Relaxed structures: CuAl2AsSe2

In CuAl2AsSe2, one Se atom in 10 was replaced by Br, Sb or Bi. All runs used one cell of 30 atoms, in which the atoms and the lattice relaxed.

Br substituting for Se in CuAl2AsSe2 (I-4m2), 1 in 10, relaxed in r2SCAN:
30
Lattice="3.9824 7.8896 0 7.9777 -3.9513 0 -1.9977 5.9205 -8.5019" pbc="T T T"
Cu 5.98 1.969 -8.477
Cu 6.001 5.938 -8.492
Cu 1.963 9.841 -8.492
Se 6.009 3.951 -7.11
Se 1.992 7.884 -7.084
Se 5.973 7.895 -7.084
Se 1.956 11.829 -7.11
Br 1.991 3.945 -7.009
Al 7.974 3.944 -5.669
Al 3.982 7.89 -5.684
Al 7.969 7.884 -5.669
Al -0.171 3.947 -5.579
Al 4.154 3.943 -5.579
As 3.991 1.953 -4.224
As 7.969 1.986 -4.224
As 3.986 5.934 -4.233
As 7.971 5.914 -4.24
As 3.979 9.845 -4.233
Al 1.99 1.981 -2.818
Al 5.98 1.969 -2.816
Al 1.993 5.908 -2.818
Al 5.983 5.911 -2.836
Al 9.959 5.917 -2.836
Se 1.954 -0.001 -1.394
Se 6.03 -0.014 -1.384
Se 1.991 3.945 -1.383
Se 10.006 3.939 -1.394
Se 5.93 3.952 -1.384
Cu 3.991 0.303 -0.263
Cu 7.969 3.635 -0.263

Br substituting for Se in CuAl2AsSe2 (I-4m2), 1 in 10, relaxed in PBEsol:
30
Lattice="3.9735 7.8692 0 7.963 -3.9426 0 -1.9948 5.9059 -8.4322" pbc="T T T"
Cu 5.968 1.963 -8.416
Cu 5.987 5.923 -8.423
Cu 1.96 9.815 -8.423
Se 6.002 3.94 -7.091
Se 1.986 7.855 -7.068
Se 5.961 7.883 -7.068
Se 1.945 11.798 -7.091
Br 1.987 3.935 -7.007
Al 3.973 7.869 -5.66
Al 7.963 3.934 -5.64
Al 7.947 7.862 -5.64
Al -0.179 3.937 -5.547
Al 4.153 3.932 -5.547
As 3.984 1.944 -4.19
As 7.953 1.982 -4.19
As 3.971 5.923 -4.201
As 7.955 5.898 -4.208
As 3.976 9.815 -4.201
Al 1.989 1.974 -2.781
Al 5.968 1.963 -2.777
Al 1.984 5.895 -2.781
Al 5.968 5.892 -2.807
Al 9.942 5.903 -2.807
Se 1.955 -0.009 -1.351
Se 9.981 3.936 -1.351
Se 6.017 -0.018 -1.34
Se 1.987 3.935 -1.338
Se 5.92 3.945 -1.34
Cu 3.984 0.198 -0.208
Cu 7.953 3.729 -0.208

Sb substituting for Se in CuAl2AsSe2 (I-4m2), 1 in 10, spin-polarized, relaxed in r2SCAN:
30
Lattice="3.995 7.8706 0 7.991 -3.9357 0 -1.998 5.9032 -8.5589" pbc="T T T"
Cu 5.993 1.967 -8.537
Cu 6.022 5.909 -8.528
Cu 1.968 9.833 -8.528
Sb 1.998 3.935 -7.289
Se 6.074 3.937 -7.127
Se 2.017 7.859 -7.123
Se 5.973 7.883 -7.123
Se 1.916 11.805 -7.127
Al -0.077 3.943 -5.707
Al 4.072 3.928 -5.707
Al 8.018 3.927 -5.692
Al 3.995 7.871 -5.687
Al 7.963 7.879 -5.692
As 4.035 5.898 -4.255
As 3.955 9.843 -4.255
As 4.005 1.962 -4.244
As 7.981 1.972 -4.244
As 7.99 5.903 -4.248
Al 1.977 1.992 -2.867
Al 2.018 5.878 -2.867
Al 5.993 1.967 -2.838
Al 6 5.916 -2.82
Al 9.981 5.889 -2.82
Se 1.963 0.04 -1.421
Se 6.052 0.008 -1.406
Se 1.998 3.935 -1.402
Se 5.933 3.927 -1.406
Se 10.023 3.895 -1.421
Cu 4.004 0.13 -0.141
Cu 7.982 3.805 -0.141

Sb substituting for Se in CuAl2AsSe2 (I-4m2), 1 in 10, spin-polarized, relaxed in PBEsol:
30
Lattice="3.9863 7.8439 0 7.9757 -3.9234 0 -1.9947 5.8837 -8.5054" pbc="T T T"
Cu 5.981 1.96 -8.481
Cu 6.011 5.888 -8.474
Cu 1.961 9.8 -8.474
Sb 1.993 3.922 -7.278
Se 6.061 3.922 -7.111
Se 2.014 7.833 -7.108
Se 5.959 7.855 -7.108
Se 1.911 11.766 -7.111
Al -0.072 3.932 -5.687
Al 4.058 3.912 -5.687
Al 8.006 3.912 -5.668
Al 3.986 7.844 -5.66
Al 7.943 7.853 -5.668
As 3.997 1.957 -4.214
As 7.965 1.964 -4.214
As 4.029 5.874 -4.228
As 7.974 5.882 -4.22
As 3.943 9.814 -4.228
Al 1.971 1.988 -2.84
Al 5.981 1.96 -2.806
Al 2.016 5.856 -2.84
Al 5.989 5.897 -2.788
Al 9.959 5.867 -2.788
Se 1.956 0.043 -1.377
Se 6.045 0.007 -1.361
Se 1.993 3.922 -1.356
Se 5.917 3.914 -1.361
Se 10.006 3.878 -1.377
Cu 3.996 0.139 -0.16
Cu 7.966 3.781 -0.16

Bi substituting for Se in CuAl2AsSe2 (I-4m2), 1 in 10, spin-polarized, relaxed in r2SCAN:
30
Lattice="4.0038 7.8821 0 8.0077 -3.941 0 -2.002 5.9115 -8.5741" pbc="T T T"
Cu 6.006 1.971 -8.535
Cu 6.043 5.915 -8.534
Cu 1.964 9.85 -8.534
Bi 2.002 3.941 -7.38
Se 6.101 3.942 -7.128
Se 2.026 7.882 -7.116
Se 5.982 7.883 -7.116
Se 1.906 11.822 -7.128
Al 4.097 3.932 -5.706
Al 8.039 3.933 -5.691
Al -0.093 3.95 -5.706
Al 4.004 7.882 -5.682
Al 7.976 7.89 -5.691
As 4.048 5.904 -4.254
As 3.96 9.86 -4.254
As 4.013 1.964 -4.242
As 7.998 1.977 -4.242
As 8.008 5.912 -4.244
Al 1.979 2.002 -2.871
Al 2.025 5.88 -2.871
Al 6.006 1.971 -2.841
Al 6.014 5.928 -2.818
Al 10.001 5.896 -2.818
Se 1.955 0.048 -1.423
Se 6.081 0.011 -1.408
Se 2.002 3.941 -1.399
Se 5.93 3.93 -1.408
Se 10.056 3.893 -1.423
Cu 4.015 0.255 -0.219
Cu 7.996 3.686 -0.219

Bi substituting for Se in CuAl2AsSe2 (I-4m2), 1 in 10, spin-polarized, relaxed in PBEsol:
30
Lattice="3.995 7.8581 0 7.9925 -3.9302 0 -1.9988 5.8942 -8.5178" pbc="T T T"
Cu 5.994 1.964 -8.474
Cu 6.033 5.897 -8.475
Cu 1.957 9.819 -8.475
Bi 1.997 3.929 -7.372
Se 6.089 3.929 -7.11
Se 2.022 7.858 -7.098
Se 5.967 7.858 -7.098
Se 1.901 11.787 -7.11
Al -0.088 3.941 -5.687
Al 4.083 3.917 -5.687
Al 8.026 3.918 -5.663
Al 3.995 7.858 -5.651
Al 7.956 7.868 -5.663
As 4.005 1.96 -4.211
As 7.982 1.968 -4.211
As 4.042 5.881 -4.225
As 7.991 5.893 -4.215
As 3.948 9.835 -4.225
Al 1.972 2 -2.842
Al 5.994 1.964 -2.807
Al 2.023 5.859 -2.842
Al 6.003 5.911 -2.786
Al 9.979 5.875 -2.786
Se 6.077 0.009 -1.363
Se 1.945 0.052 -1.379
Se 1.997 3.929 -1.352
Se 5.911 3.919 -1.363
Se 10.042 3.876 -1.379
Cu 4.008 0.264 -0.239
Cu 7.979 3.664 -0.239
